Relaxed point defects in HfMg4O6 (C2)

Each is one defect in a periodic cell, named by the atoms that it adds and removes. Nearby atoms may have rearranged, and its site needn't be the most stable one. Unless it was free, the lattice is the bulk crystal's, which may come from another functional.

O in place of one Mg atom (Hf8Mg31O49, charge -1, atomic moments summing to 0.9 μB), loosely relaxed in r2SCAN:
88
Lattice="-3.5335 0 9.8417 10.5152 0 -0.0303 3.4909 9.0385 4.9057" pbc="T T T"
O 3.591 1.592 1.244
O 8.866 1.598 1.247
O 0.737 0.006 1.314
Mg 7.008 1.43 2.447
Mg 9.633 3.22 2.431
Mg 1.749 1.429 2.453
Mg 4.383 3.084 2.452
Mg 7.064 4.531 2.528
O 8.025 0.012 3.594
O 2.587 2.831 3.638
O 5.374 4.513 3.628
O 2.512 6.136 3.635
O -0.108 1.61 3.664
O 5.159 1.603 3.66
O 7.805 2.883 3.654
O 10.739 4.428 3.659
O 7.63 6.184 3.711
Hf 11.331 5.979 4.801
Mg 8.735 7.437 4.839
Hf 3.501 1.514 4.905
Hf 8.762 1.532 4.876
Mg 0.903 2.965 4.905
Mg 6.118 2.974 4.911
Mg 3.442 7.493 4.918
Hf 6.067 6.036 4.955
O 9.718 6.107 6.115
O 12.302 7.383 6.122
O -1.063 0.026 6.243
O 4.235 0.002 6.207
O 1.86 1.645 6.172
O 7.098 1.625 6.15
O 4.44 2.86 6.179
O 9.699 2.856 6.151
O 1.62 4.524 6.22
O 6.844 4.521 6.232
O 4.427 6.135 6.21
O 7.038 7.374 6.2
O 9.481 9.03 6.18
Mg -0.002 4.439 7.336
Mg 7.916 5.933 7.33
Mg 10.534 7.603 7.288
Mg 7.873 8.956 7.337
Mg 0.007 1.419 7.351
Mg 5.238 1.425 7.369
Mg 2.615 3.111 7.371
Mg 7.875 3.085 7.361
Mg 5.247 4.449 7.409
Mg 2.617 5.955 7.36
Mg 5.21 7.602 7.429
Mg 2.611 8.978 7.372
O 6.232 0.013 8.512
O 3.628 4.535 8.544
O 8.919 4.514 8.486
O 0.826 6.134 8.532
O 8.752 7.371 8.498
O 6.283 9.018 8.535
O -1.893 1.614 8.595
O 3.368 1.62 8.573
O 0.785 2.85 8.568
O 6.04 2.855 8.562
O 6.023 6.14 8.617
O 3.427 7.374 8.569
Hf 1.708 1.504 9.847
Hf 6.968 1.519 9.836
Mg 4.319 2.935 9.84
Mg -0.903 2.964 9.827
Hf 9.733 6.022 9.777
Mg 1.794 7.501 9.829
Mg 7.171 7.451 9.763
Hf 4.396 5.944 9.907
O 4.767 7.931 10.869
O 4.97 4.384 11.04
O 8.145 6.15 10.974
O 10.626 7.383 11.046
O 2.623 2.823 11.098
O 7.927 2.876 11.059
O -0.138 4.502 11.128
O 2.719 6.133 11.123
O 5.81 7.02 11.26
Mg 8.674 4.516 12.188
Mg 11.314 8.998 12.242
Mg 0.824 5.932 12.319
Mg 8.705 7.589 12.258
Mg 6.149 8.992 12.336
Mg 3.313 7.627 12.406
O 4.477 9.032 13.43
O 1.579 7.393 13.523
O 6.966 7.508 13.541

O in place of one Mg atom (Hf8Mg31O49, charge -3, atomic moments summing to 0.9 μB), loosely relaxed in r2SCAN:
88
Lattice="-3.5335 0 9.8417 10.5152 0 -0.0303 3.4909 9.0385 4.9057" pbc="T T T"
O 3.62 1.734 1.144
O 0.701 0.034 1.23
O 6.04 0.022 1.237
O 8.86 1.664 1.21
Mg 1.781 1.519 2.302
Mg 7.037 1.434 2.397
Mg 9.63 3.114 2.422
Mg 4.327 3.042 2.521
Mg 1.799 4.459 2.481
O 2.774 0.154 3.116
O 8.043 0.008 3.575
O 5.109 1.509 3.649
O -0.125 1.625 3.641
O 2.54 2.819 3.642
O 7.798 2.849 3.627
O 5.369 4.496 3.569
O 10.684 4.497 3.616
O 2.544 6.15 3.68
O 7.736 6.05 3.741
Hf 3.353 1.067 4.864
Hf 8.749 1.53 4.879
Mg 0.925 2.949 4.896
Mg 5.995 2.874 4.894
Hf 6.108 5.954 4.911
Hf 11.428 6.021 4.921
Mg 8.757 7.447 4.887
Mg 3.511 7.51 4.899
O 7.107 1.608 6.14
O 4.39 2.823 6.133
O 9.694 2.867 6.134
O 9.77 6.115 6.131
O 4.45 6.163 6.13
O 7.091 7.335 6.114
O -1.042 0.016 6.234
O 1.82 1.602 6.178
O 1.615 4.517 6.221
O 6.823 4.472 6.179
O 12.343 7.377 6.174
O 4.29 0.062 6.38
Mg 2.681 3.083 7.276
Mg 7.858 3.109 7.322
Mg 5.19 4.453 7.347
Mg 5.31 7.638 7.295
Mg 10.54 7.591 7.342
Mg 7.981 8.911 7.325
Mg 0.007 1.429 7.356
Mg 5.177 1.475 7.375
Mg 0.001 4.494 7.4
Mg 7.778 5.963 7.425
Mg 2.658 8.98 7.386
Mg 2.633 5.927 7.461
O 5.985 6.004 8.397
O 8.792 7.402 8.425
O 6.257 0.016 8.522
O 0.784 2.893 8.524
O 6.04 2.885 8.528
O 3.611 4.535 8.5
O 8.861 4.551 8.495
O 3.425 7.419 8.549
O 0.976 0.036 8.594
O -1.89 1.649 8.567
O 3.386 1.661 8.584
O 0.75 6.124 8.599
Hf 6.952 1.548 9.779
Hf 1.738 1.579 9.808
Mg -0.885 3.057 9.795
Mg 4.338 3.142 9.797
Hf 9.474 6.141 9.814
Mg 1.754 7.431 9.833
O 5.69 8.274 9.815
Hf 4.663 6.394 9.856
O 7.904 2.911 11.022
O 2.688 2.891 11.099
O -0.162 4.545 11.122
O 5.151 4.586 11.113
O 2.731 6.169 11.075
O 10.534 7.41 11.058
O 8.005 6.039 11.182
O 5.141 7.309 11.578
Mg 3.467 4.539 12.203
Mg 0.863 5.934 12.224
Mg 11.324 8.996 12.227
Mg 6.233 5.9 12.285
Mg 8.698 7.624 12.27
Mg 6.096 8.902 12.32
Mg 3.393 7.591 12.389
O 1.642 7.368 13.474
O 6.952 7.366 13.538

O in place of one Hf atom (Hf7Mg32O49, charge -2, atomic moments summing to 1.8 μB), loosely relaxed in r2SCAN:
88
Lattice="-3.5335 0 9.8417 10.5152 0 -0.0303 3.4909 9.0385 4.9057" pbc="T T T"
O 3.574 1.609 1.234
O 5.949 0.012 1.29
O 8.64 1.652 1.379
Mg 9.563 0.106 2.248
Mg 1.668 1.405 2.342
Mg 9.729 3.052 2.274
Mg 4.338 3.109 2.438
Mg 6.933 1.451 2.475
Mg 7.004 4.448 2.498
Mg 1.771 4.513 2.477
O 8.008 0.008 3.588
O -0.129 1.658 3.648
O 2.552 2.861 3.648
O 5.36 4.55 3.628
O 10.655 4.558 3.595
O 2.522 6.12 3.633
O 5.124 1.635 3.655
O 7.727 2.886 3.694
O 7.753 6.146 3.655
Hf 3.475 1.509 4.899
Hf 8.745 1.532 4.851
Mg 0.855 3.008 4.868
Mg 6.104 2.991 4.942
Hf 6.07 6.086 4.91
Hf 11.424 6.075 4.866
Mg 8.751 7.489 4.896
Mg 3.485 7.85 4.895
O 9.723 2.905 6.08
O 9.739 6.145 6.133
O 12.303 7.43 6.134
O -1.035 0.011 6.192
O 1.836 1.634 6.159
O 7.101 1.66 6.157
O 4.455 2.846 6.226
O 1.632 4.549 6.205
O 6.841 4.535 6.225
O 4.456 6.116 6.181
O 7.067 7.379 6.162
O 4.271 8.951 6.354
Mg 0.017 1.455 7.316
Mg 7.971 3.08 7.297
Mg 5.184 4.562 7.297
Mg 7.874 5.942 7.34
Mg 2.611 5.99 7.35
Mg 10.491 7.626 7.339
Mg 7.826 8.962 7.336
Mg 5.267 1.335 7.404
Mg 2.63 3.09 7.377
Mg 0.009 4.463 7.358
Mg 5.166 7.621 7.429
Mg -2.606 0.106 7.509
O -1.69 1.642 8.398
O 1.004 0.01 8.516
O 0.836 2.891 8.536
O 3.646 4.488 8.533
O 8.877 4.512 8.468
O 0.754 6.124 8.545
O 8.674 7.369 8.538
O 3.386 1.61 8.592
O 6.061 2.924 8.575
O 5.993 6.126 8.575
O 3.396 7.324 8.624
O 6.264 9.034 8.55
O 6.761 2.229 9.528
Hf 1.676 1.546 9.821
Mg -1.097 2.854 9.815
Hf 4.33 6.007 9.847
Hf 9.637 5.994 9.796
Mg 1.723 7.519 9.823
Mg 6.986 7.479 9.811
Mg 4.323 2.89 9.914
O 7.966 6.14 11.039
O 10.568 7.343 10.995
O 2.584 2.891 11.103
O -0.148 4.543 11.149
O 5.078 4.507 11.143
O 2.7 6.128 11.112
O 5.29 7.363 11.09
O 7.683 9.03 11.081
O 7.987 3.033 11.183
Mg 8.779 7.596 12.194
Mg 6.087 5.929 12.3
Mg 0.83 5.988 12.302
Mg 3.456 7.633 12.281
Mg 6.124 8.958 12.299
O 9.673 8.941 13.241
O 1.66 7.428 13.489
O 6.887 7.382 13.465

O in place of one Hf atom (Hf7Mg32O49, charge -4), loosely relaxed in r2SCAN:
88
Lattice="-3.5335 0 9.8417 10.5152 0 -0.0303 3.4909 9.0385 4.9057" pbc="T T T"
O 3.569 1.591 1.226
O 5.948 0.006 1.293
O 8.619 1.57 1.438
Mg 9.775 2.988 2.163
Mg 9.572 0.09 2.29
Mg 1.667 1.386 2.432
Mg 4.319 3.095 2.434
Mg 6.959 1.442 2.465
Mg 6.996 4.393 2.476
Mg 1.798 4.491 2.521
O 5.128 1.606 3.642
O 5.374 4.548 3.635
O 10.669 4.575 3.644
O -0.115 1.63 3.672
O 2.6 2.857 3.721
O 7.713 2.881 3.717
O 2.537 6.122 3.661
O 7.772 6.156 3.664
Hf 3.49 1.486 4.909
Hf 8.754 1.552 4.869
Mg 0.866 2.997 4.867
Mg 6.106 2.985 4.94
Hf 6.098 6.082 4.909
Hf 11.428 6.076 4.882
Mg 8.763 7.524 4.901
Mg 3.502 7.858 4.911
O 7.095 1.62 6.127
O 9.755 2.895 6.066
O 9.745 6.154 6.142
O 1.853 1.6 6.164
O 4.426 2.831 6.156
O 1.633 4.549 6.202
O 6.852 4.559 6.179
O 4.466 6.128 6.166
O 7.082 7.375 6.171
O 12.311 7.426 6.158
O 4.287 8.944 6.38
Mg 0.022 1.445 7.324
Mg 5.187 4.556 7.288
Mg 7.912 5.916 7.323
Mg 7.825 8.964 7.327
Mg 5.312 1.306 7.356
Mg 2.665 3.082 7.376
Mg 0.009 4.398 7.359
Mg 2.601 5.985 7.372
Mg 5.171 7.605 7.443
Mg 10.489 7.628 7.368
Mg -2.591 0.067 7.487
Mg 7.798 3.006 7.477
O 5.885 2.971 8.216
O -1.65 1.556 8.332
O 1.026 0.002 8.522
O 0.911 2.893 8.483
O 3.604 4.542 8.493
O 8.911 4.502 8.464
O 8.681 7.34 8.55
O 11.5 9.021 8.535
O 3.403 1.58 8.586
O 0.766 6.117 8.556
O 5.988 6.122 8.577
O 3.407 7.322 8.635
O 6.268 9.009 8.552
O 6.758 3.062 9.492
Hf 1.687 1.61 9.819
Mg -1.446 2.684 9.837
Mg 4.658 2.714 9.809
Hf 9.659 5.931 9.808
Hf 4.332 5.952 9.849
Mg 6.996 7.444 9.818
Mg 1.734 7.522 9.83
O 7.989 6.122 11.05
O 10.577 7.335 11.003
O 2.561 2.891 11.13
O 2.705 6.12 11.116
O 5.305 7.341 11.095
O 2.478 9.021 11.075
O 7.706 8.997 11.089
O 5.068 4.512 11.184
O -0.107 4.582 11.205
O 8.06 3.004 11.371
Mg 8.801 7.575 12.201
Mg 6.082 5.903 12.325
Mg 0.855 5.989 12.314
Mg 3.484 7.63 12.271
Mg 6.148 8.96 12.317
O 9.693 8.928 13.246
O 1.676 7.424 13.485
O 6.899 7.377 13.47

O in place of one Hf atom (Hf7Mg32O49, charge -6), loosely relaxed in r2SCAN:
88
Lattice="-3.5335 0 9.8417 10.5152 0 -0.0303 3.4909 9.0385 4.9057" pbc="T T T"
O 3.522 1.579 1.225
O 5.91 0.005 1.317
O 8.544 1.439 1.458
Mg 9.882 2.906 1.553
Mg 4.276 3.126 2.449
Mg 1.622 1.497 2.489
Mg 6.912 1.456 2.492
Mg 7.008 4.386 2.473
Mg 1.83 4.636 2.635
O 5.084 1.584 3.642
O -0.105 1.692 3.614
O 5.346 4.618 3.635
O 7.98 0.003 3.682
O 7.642 2.905 3.714
O 2.517 6.179 3.657
O 7.741 6.181 3.694
O 2.595 2.895 3.762
O 10.712 4.698 3.762
Hf 8.789 1.658 4.789
Hf 3.416 1.481 4.878
Mg 0.859 3.104 4.85
Mg 6.094 3.088 4.921
Hf 5.989 6.141 4.946
Mg 8.729 7.519 4.921
Hf 11.486 6.182 4.953
O 4.342 2.876 5.989
O 7.113 1.66 6.095
O 9.814 2.88 6.055
O 6.789 4.619 6.131
O 1.834 1.595 6.181
O 1.622 4.584 6.229
O 9.689 6.146 6.182
O 7.042 7.398 6.196
O 4.468 6.087 6.251
O 12.169 7.456 6.335
O 4.357 8.968 6.51
Mg 5.34 1.415 6.977
Mg 13.068 9.031 7.237
Mg 0.045 1.417 7.286
Mg 5.15 4.509 7.292
Mg 7.877 5.856 7.309
Mg 2.642 6.02 7.328
Mg 7.769 8.975 7.31
Mg 2.696 3.083 7.41
Mg -0.042 4.384 7.358
Mg 10.431 7.615 7.431
Mg 5.153 7.567 7.502
Mg 7.53 2.763 7.907
O 5.64 2.93 8.133
O 6.15 0.08 8.227
O -1.597 1.323 8.315
O 3.497 4.623 8.444
O 0.881 2.874 8.507
O 8.837 4.399 8.548
O 3.347 1.461 8.581
O 0.697 6.093 8.618
O 5.989 6.088 8.624
O 8.637 7.298 8.568
O 6.24 8.99 8.564
O 3.418 7.327 8.653
Mg 5.244 1.544 9.436
Mg -2.745 0.179 9.576
Hf 1.733 1.628 9.848
O 7.138 1.999 9.797
Hf 4.325 5.833 9.849
Mg 6.965 7.427 9.848
Mg 1.753 7.503 9.79
Mg -1.4 2.623 9.904
Hf 9.625 5.905 9.85
O 10.562 7.399 11.009
O 2.501 9.034 10.963
O 2.713 6.117 11.118
O 7.985 6.173 11.097
O 5.3 7.341 11.122
O 7.685 9.008 11.059
O 2.448 2.904 11.211
O 5.148 4.556 11.23
O -0.06 4.671 11.258
O 8.231 3.221 11.469
Mg 11.327 9.034 11.98
Mg 3.493 7.633 12.256
Mg 8.758 7.627 12.263
Mg 6.121 8.948 12.315
Mg 6.062 5.895 12.415
Mg 0.828 6.069 12.365
O 4.498 9.03 13.436
O 6.914 7.439 13.509
O 1.691 7.548 13.453

O in place of one Hf atom (Hf7Mg32O49, charge -1, atomic moments summing to 0.9 μB), loosely relaxed in r2SCAN:
88
Lattice="-3.5335 0 9.8417 10.5152 0 -0.0303 3.4909 9.0385 4.9057" pbc="T T T"
O 3.559 1.616 1.206
O 5.944 0.011 1.294
O 8.619 1.65 1.411
Mg 9.557 0.099 2.269
Mg 1.674 1.37 2.342
Mg 4.329 3.098 2.423
Mg 9.542 3.085 2.432
Mg 6.912 1.445 2.501
Mg 6.963 4.471 2.472
Mg 1.8 4.59 2.523
O 10.655 4.534 3.543
O 2.77 0.006 3.641
O 8.001 0.006 3.609
O -0.14 1.669 3.636
O 2.497 2.849 3.558
O 5.339 4.552 3.619
O 2.528 6.131 3.636
O 5.119 1.651 3.654
O 7.754 2.896 3.689
O 7.745 6.145 3.654
Hf 3.484 1.508 4.9
Hf 8.741 1.513 4.885
Mg 0.853 3.002 4.857
Mg 6.112 3.002 4.944
Hf 6.067 6.098 4.9
Hf 11.417 6.099 4.868
Mg 8.742 7.487 4.886
Mg 3.484 7.829 4.902
O 1.848 1.653 6.148
O 9.727 2.895 6.091
O 9.738 6.144 6.119
O 12.287 7.433 6.131
O -1.032 0.009 6.199
O 4.2 0.007 6.161
O 7.106 1.67 6.171
O 4.47 2.849 6.245
O 6.828 4.534 6.231
O 1.627 4.551 6.183
O 4.44 6.132 6.165
O 7.062 7.379 6.158
O 4.26 8.953 6.356
Mg 0.062 1.443 7.297
Mg 7.94 3.091 7.339
Mg 0.003 4.472 7.33
Mg 5.165 4.59 7.275
Mg 7.861 5.939 7.335
Mg 2.599 5.993 7.348
Mg 10.488 7.632 7.336
Mg 7.81 8.956 7.323
Mg 2.64 3.101 7.38
Mg 5.158 7.619 7.427
Mg -2.594 0.094 7.527
Mg 5.292 1.367 7.455
O -1.657 1.653 8.394
O 1.025 0.013 8.507
O 0.846 2.888 8.538
O 3.667 4.481 8.537
O 8.894 4.52 8.456
O 0.749 6.124 8.538
O 8.663 7.371 8.531
O 3.408 1.619 8.597
O 5.986 6.133 8.57
O 3.388 7.321 8.621
O 6.242 2.905 8.814
Mg -0.929 2.907 9.731
Hf 1.718 1.53 9.825
O 6.985 2.1 9.798
Hf 4.332 6.009 9.847
Hf 9.62 6.014 9.771
Mg 1.719 7.505 9.822
Mg 6.975 7.484 9.808
Mg 4.37 2.902 9.916
O 7.717 2.903 10.809
O 7.965 6.133 11.043
O 10.564 7.325 10.995
O 2.585 2.89 11.106
O -0.231 4.48 11.106
O 2.686 6.123 11.107
O 5.289 7.371 11.083
O 5.057 4.519 11.161
Mg 8.791 7.616 12.188
Mg 6.087 5.938 12.281
Mg 0.834 5.992 12.296
Mg 3.463 7.63 12.277
Mg 6.143 8.954 12.291
O 9.689 8.952 13.259
O 1.661 7.435 13.482
O 6.888 7.38 13.455

O in place of one Hf atom (Hf7Mg32O49, charge -3, atomic moments summing to 0.9 μB), loosely relaxed in r2SCAN:
88
Lattice="-3.5335 0 9.8417 10.5152 0 -0.0303 3.4909 9.0385 4.9057" pbc="T T T"
O 3.593 1.581 1.239
O 8.635 1.617 1.377
Mg 9.559 0.117 2.232
Mg 9.768 3.003 2.178
Mg 1.68 1.372 2.363
Mg 4.344 3.086 2.442
Mg 6.978 1.441 2.457
Mg 6.999 4.411 2.513
Mg 1.782 4.472 2.472
O -0.127 1.646 3.643
O 5.362 4.538 3.639
O 10.672 4.547 3.604
O 2.536 6.097 3.631
O 5.128 1.61 3.657
O 2.578 2.842 3.675
O 7.709 2.87 3.719
O 7.759 6.139 3.673
Hf 3.484 1.482 4.907
Hf 8.749 1.534 4.858
Mg 0.861 2.984 4.86
Hf 6.081 6.071 4.926
Hf 11.44 6.059 4.863
Mg 8.762 7.486 4.904
Mg 3.498 7.844 4.904
Mg 6.109 2.965 4.953
O 9.74 2.891 6.074
O 9.755 6.136 6.129
O 12.316 7.415 6.134
O 1.845 1.608 6.161
O 7.103 1.632 6.159
O 4.448 2.82 6.212
O 1.645 4.536 6.203
O 6.847 4.532 6.215
O 4.461 6.095 6.191
O 7.08 7.363 6.173
O 9.453 9.03 6.198
O 4.284 8.918 6.373
Mg -0.003 1.442 7.337
Mg 0.022 4.426 7.343
Mg 5.181 4.531 7.295
Mg 7.904 5.919 7.331
Mg 10.507 7.613 7.345
Mg 7.842 8.948 7.344
Mg 5.279 1.301 7.413
Mg 7.909 3.036 7.387
Mg 2.637 3.069 7.378
Mg 2.614 5.98 7.365
Mg -2.59 0.111 7.532
Mg 5.167 7.593 7.451
O -1.673 1.611 8.393
O 5.957 2.95 8.405
O 8.932 4.515 8.446
O 0.867 2.874 8.528
O 3.627 4.491 8.532
O 0.778 6.116 8.547
O 8.685 7.348 8.541
O 11.511 9.027 8.505
O 3.391 1.578 8.581
O 5.993 6.106 8.589
O 3.408 7.305 8.642
O 6.273 9.006 8.555
O 6.725 3.416 9.494
Hf 1.694 1.542 9.825
Mg -1.153 2.783 9.823
Hf 9.659 5.959 9.791
Mg 6.995 7.444 9.818
Mg 1.732 7.523 9.829
Mg 4.415 2.823 9.881
Hf 4.327 5.977 9.863
O 7.983 6.109 11.036
O 10.574 7.322 10.995
O 2.588 2.878 11.105
O 2.694 6.121 11.125
O 5.297 7.344 11.101
O 2.463 9.03 11.098
O 7.696 8.996 11.089
O 8.04 2.972 11.226
O -0.121 4.536 11.16
O 5.051 4.518 11.197
Mg 8.803 7.57 12.189
Mg 6.073 5.903 12.327
Mg 0.842 5.977 12.307
Mg 3.46 7.622 12.29
Mg 6.129 8.94 12.3
O 9.685 8.919 13.252
O 4.506 9.027 13.431
O 1.667 7.413 13.501
O 6.895 7.362 13.467

O in place of one Hf atom (Hf7Mg32O49, charge -5, atomic moments summing to 0.9 μB), loosely relaxed in r2SCAN:
88
Lattice="-3.5335 0 9.8417 10.5152 0 -0.0303 3.4909 9.0385 4.9057" pbc="T T T"
O 3.592 1.476 1.215
O 5.973 0.029 1.299
O 0.856 0.036 1.41
O 8.619 1.462 1.498
O 1.247 2.913 1.717
Mg 9.797 3.002 1.849
Mg 9.604 0.036 2.409
Mg 4.235 3.087 2.389
Mg 6.986 4.369 2.413
Mg 6.944 1.47 2.479
Mg 1.804 4.545 2.526
Mg 1.573 1.37 2.783
O 5.111 1.611 3.635
O 5.382 4.609 3.613
O 7.993 0.004 3.667
O -0.119 1.627 3.712
O 7.69 2.917 3.708
O 10.697 4.642 3.653
O 2.532 6.226 3.689
O 7.775 6.236 3.656
O 2.597 2.896 3.782
Hf 3.495 1.513 4.905
Hf 8.746 1.635 4.891
Mg 0.866 3.077 4.897
Mg 6.114 3.076 4.913
Hf 6.109 6.12 4.872
Hf 11.387 6.117 4.903
Mg 8.749 7.61 4.887
Mg 3.49 7.763 4.901
O 4.382 2.899 6.026
O -1.007 0.007 6.141
O 7.088 1.607 6.078
O 9.807 2.915 6.071
O 6.799 4.647 6.119
O 4.448 6.225 6.119
O 9.722 6.236 6.12
O 1.87 1.609 6.165
O 1.599 4.607 6.193
O 7.059 7.432 6.164
O 12.324 7.479 6.154
Mg 5.401 1.377 7.032
Mg 0.037 1.471 7.332
Mg 5.18 4.542 7.281
Mg 7.913 5.955 7.268
Mg 7.827 8.996 7.32
Mg -2.628 0.04 7.394
Mg 2.745 3.088 7.411
Mg 0 4.367 7.4
Mg 2.577 6.032 7.353
Mg 5.199 7.619 7.399
Mg 10.458 7.674 7.401
Mg 7.702 3.017 7.981
O 5.751 2.918 8.092
O -1.643 1.466 8.311
O 6.126 0.039 8.4
O 0.993 2.916 8.447
O 8.856 4.622 8.403
O 3.541 4.669 8.393
O 1.013 0.03 8.506
O 3.401 1.481 8.585
O 5.983 6.135 8.557
O 0.744 6.155 8.57
O 3.42 7.408 8.583
O 8.66 7.383 8.552
O 6.24 9.015 8.556
Mg 5.276 1.63 9.492
Hf 1.732 1.675 9.824
O 6.989 2.685 9.829
Hf 4.333 5.899 9.813
Hf 9.635 5.906 9.807
Mg 6.982 7.453 9.808
Mg 1.727 7.563 9.823
Mg -1.815 1.61 10.166
O 10.545 7.41 11.035
O 7.982 6.136 11.061
O 2.706 6.156 11.079
O 5.306 7.381 11.065
O 7.725 9.014 11.062
O 2.46 2.918 11.202
O 5.11 4.618 11.218
O -0.092 4.672 11.255
Mg 8.764 7.622 12.222
Mg 3.51 7.674 12.215
Mg 0.876 6.033 12.292
Mg 6.057 5.955 12.345
Mg 6.138 8.996 12.295
O 6.906 7.432 13.454
O 1.638 7.483 13.462

O in place of one Hf atom (Hf7Mg32O49, charge +1, atomic moments summing to 0.9 μB), loosely relaxed in r2SCAN:
88
Lattice="-3.5335 0 9.8417 10.5152 0 -0.0303 3.4909 9.0385 4.9057" pbc="T T T"
O 3.599 1.62 1.216
O 5.968 0.012 1.312
Mg 1.72 1.371 2.342
Mg 4.331 3.117 2.444
Mg 9.678 3.162 2.434
Mg 6.999 4.472 2.459
Mg 1.799 4.597 2.532
Mg 6.764 1.41 2.612
O 8.003 0.043 3.539
O 2.776 0.005 3.636
O -0.162 1.661 3.636
O 2.52 2.863 3.597
O 7.796 2.855 3.591
O 5.374 4.545 3.61
O 10.654 4.557 3.594
O 7.764 6.138 3.641
O 5.109 1.662 3.678
O 2.532 6.162 3.651
Hf 3.465 1.509 4.9
Hf 8.731 1.514 4.872
Mg 0.865 3.016 4.872
Mg 6.09 3.021 4.941
Hf 6.083 6.095 4.871
Hf 11.417 6.096 4.894
Mg 8.754 7.473 4.889
Mg 3.515 7.769 4.925
O 1.826 1.642 6.144
O 9.735 6.138 6.134
O 4.441 6.156 6.127
O 7.067 7.375 6.149
O -1.034 0.005 6.169
O 4.204 0.014 6.185
O 7.093 1.667 6.161
O 4.44 2.864 6.229
O 9.671 2.851 6.183
O 1.599 4.542 6.205
O 6.812 4.523 6.238
O 12.305 7.44 6.158
O 4.291 8.956 6.346
Mg 5.099 4.622 7.21
Mg 0.121 1.399 7.267
Mg 7.871 3.126 7.332
Mg 7.857 5.942 7.342
Mg 10.491 7.62 7.336
Mg 7.808 8.93 7.314
Mg 5.237 1.365 7.392
Mg 2.607 3.101 7.359
Mg -0.016 4.47 7.372
Mg 2.574 5.976 7.371
Mg 5.233 7.608 7.373
Mg 2.691 8.947 7.402
O -1.682 1.632 8.412
O 1.018 0.001 8.509
O 3.623 4.531 8.51
O 8.864 4.505 8.499
O 8.66 7.377 8.535
O 3.395 1.631 8.584
O 0.814 2.865 8.558
O 0.739 6.134 8.565
O 5.986 6.128 8.557
O 3.382 7.363 8.601
O 6.057 2.781 8.785
Hf 1.71 1.503 9.819
O 6.502 1.892 9.785
Mg -0.918 2.971 9.817
Mg 4.191 3.079 9.816
Hf 9.604 6.039 9.79
Hf 4.349 6.066 9.835
Mg 1.717 7.472 9.838
Mg 6.986 7.495 9.805
O 5.514 1.768 10.749
O 10.556 7.378 11.03
O 2.664 2.834 11.113
O 7.998 2.986 11.14
O -0.18 4.532 11.136
O 5.079 4.513 11.117
O 2.701 6.125 11.089
O 7.959 6.149 11.057
O 5.296 7.385 11.083
Mg 8.741 7.608 12.222
Mg 0.838 5.985 12.302
Mg 6.097 5.958 12.291
Mg 3.467 7.619 12.27
Mg 6.137 8.943 12.297
Mg 0.854 9.03 12.303
O 9.708 8.983 13.29
O 1.679 7.44 13.462
O 6.904 7.396 13.47

Mg in place of one O atom (Hf8Mg33O47, charge +4), loosely relaxed in r2SCAN:
88
Lattice="-3.5335 0 9.8417 10.5152 0 -0.0303 3.4909 9.0385 4.9057" pbc="T T T"
O 8.897 1.641 1.226
O 5.993 0.041 1.298
O 0.778 0.057 1.315
O 3.6 1.682 1.254
Mg 4.375 0.024 2.44
Mg 4.426 3.111 2.449
Mg 6.99 4.451 2.424
Mg 1.761 1.458 2.479
Mg 7.003 1.458 2.45
Mg 9.627 3.097 2.481
Mg 1.889 4.382 2.67
O 10.658 4.582 3.545
O 2.76 0.043 3.595
O 8.053 0.027 3.594
O 7.83 2.908 3.621
O 5.383 4.558 3.6
O 2.474 6.175 3.586
O 5.156 1.639 3.657
O -0.09 1.655 3.668
O 2.567 2.866 3.674
O 7.749 6.178 3.667
Hf 3.522 1.565 4.934
Hf 8.75 1.559 4.886
Mg 6.137 2.999 4.887
Hf 6.124 6.05 4.916
Hf 11.374 6.06 4.905
Mg 3.517 7.484 4.921
Mg 8.733 7.575 4.934
Mg 0.871 2.959 4.954
O 7.099 1.636 6.148
O 12.356 7.41 6.119
O -1.021 0.037 6.227
O 1.861 1.629 6.18
O 4.448 2.892 6.18
O 9.683 2.902 6.164
O 1.597 4.55 6.201
O 6.864 4.554 6.209
O 4.483 6.158 6.196
O 9.738 6.176 6.186
O 7.06 7.412 6.2
Mg 7.889 3.083 7.284
Mg -0.04 4.425 7.331
Mg 5.183 4.473 7.278
Mg 2.67 5.969 7.328
Mg 7.925 6.001 7.32
Mg 5.28 7.654 7.34
Mg 10.591 7.709 7.26
Mg -0.004 1.449 7.377
Mg 5.253 1.495 7.37
Mg 2.597 3.122 7.384
Mg 2.651 9.031 7.384
O 0.997 0.035 8.544
O 6.264 0.073 8.53
O 3.647 4.567 8.538
O 0.854 6.192 8.539
O 3.388 1.647 8.574
O -1.889 1.661 8.601
O 0.772 2.921 8.575
O 6.096 2.976 8.614
O 8.767 4.573 8.628
O 3.489 7.428 8.554
O 6.149 6.019 8.723
O 8.647 7.343 8.7
Mg 6.906 4.407 9.706
Hf 9.887 6.113 9.702
Mg 6.904 7.693 9.738
Hf 7.006 1.439 9.837
Hf 1.724 1.556 9.821
Mg 4.316 2.95 9.825
Mg -0.877 2.985 9.844
Hf 4.296 6.096 9.83
Mg 1.824 7.625 9.836
O 7.852 3.076 10.991
O 2.678 2.909 11.088
O 5.234 4.548 11.07
O -0.252 4.619 11.14
O 2.721 6.178 11.09
O 5.4 7.336 11.087
O 10.508 7.418 11.081
O 7.734 9.013 11.123
Mg 0.829 5.989 12.326
Mg 3.419 7.673 12.35
Mg 0.858 9.037 12.288
Mg 6.098 9.006 12.278
Mg 8.749 7.784 12.4
Mg 5.875 5.964 12.504
O 6.921 7.394 13.448
O 1.632 7.414 13.505
